Relaxed crystal structures

LiFePO4 (Pnma), relaxed in r2SCAN:
{"group": "Pnma", "cell": {"a": 10.292, "b": 5.99, "c": 4.676}, "sites": [["Li", "4a", 0, 0, 0], ["Fe", "4c", 0.2816, 0.25, 0.9725], ["P", "4c", 0.0944, 0.25, 0.4198], ["O", "4c", 0.0949, 0.25, 0.7456], ["O", "4c", 0.4564, 0.25, 0.2083], ["O", "8d", 0.1661, 0.0455, 0.2871]]}

LiMnPO4 (Pnma), relaxed in r2SCAN:
{"group": "Pnma", "cell": {"a": 10.411, "b": 6.097, "c": 4.721}, "sites": [["Li", "4a", 0, 0, 0], ["Mn", "4c", 0.2809, 0.25, 0.9705], ["P", "4c", 0.0913, 0.25, 0.4103], ["O", "4c", 0.0948, 0.25, 0.7332], ["O", "4c", 0.454, 0.25, 0.2128], ["O", "8d", 0.161, 0.0487, 0.2778]]}

LiMnSiO4 (Imma), relaxed in r2SCAN:
{"group": "Imma", "cell": {"a": 5.667, "b": 5.833, "c": 7.682}, "sites": [["Li", "4d", 0.25, 0.25, 0.75], ["Mn", "4a", 0, 0, 0], ["Si", "4e", 0, 0.25, 0.3665], ["O", "8h", 0, 0.0164, 0.2444], ["O", "8i", 0.2639, 0.25, 0.0072]]}

LiGaSiO4 (Imma), relaxed in r2SCAN:
{"group": "Imma", "cell": {"a": 5.488, "b": 5.8, "c": 7.749}, "sites": [["Li", "4d", 0.25, 0.25, 0.75], ["Ga", "4a", 0, 0, 0], ["Si", "4e", 0, 0.25, 0.3665], ["O", "8h", 0, 0.0153, 0.2501], ["O", "8i", 0.2531, 0.25, 0.0049]]}

LiMnPO4 (Pna21), relaxed in r2SCAN:
{"group": "Pna2_1", "cell": {"a": 10.18, "b": 6.836, "c": 5.054}, "sites": [["Li", "4a", 0.3458, 0.4966, 0], ["Mn", "4a", 0.3452, -0.0035, -0.003], ["P", "4a", 0.0953, 0.2441, 0.0042], ["O", "4a", 0.1222, 0.2385, 0.3049], ["O", "4a", 0.9466, 0.2471, 0.9479], ["O", "4a", 0.1579, 0.063, 0.8748], ["O", "4a", 0.1593, 0.4329, 0.8938]]}

LiMnSiO4 (P212121), relaxed in r2SCAN:
{"group": "P2_12_12_1", "cell": {"a": 9.866, "b": 5.934, "c": 4.743}, "sites": [["Li", "4a", 0.0011, -0.0239, 0.2508], ["Mn", "4a", 0.2745, 0.2548, 0.2291], ["Si", "4a", 0.0936, 0.2258, 0.6846], ["O", "4a", 0.1046, 0.2355, 0.0242], ["O", "4a", 0.4385, 0.2684, 0.4349], ["O", "4a", 0.1599, 0.0017, 0.5342], ["O", "4a", 0.173, 0.4313, 0.5186]]}
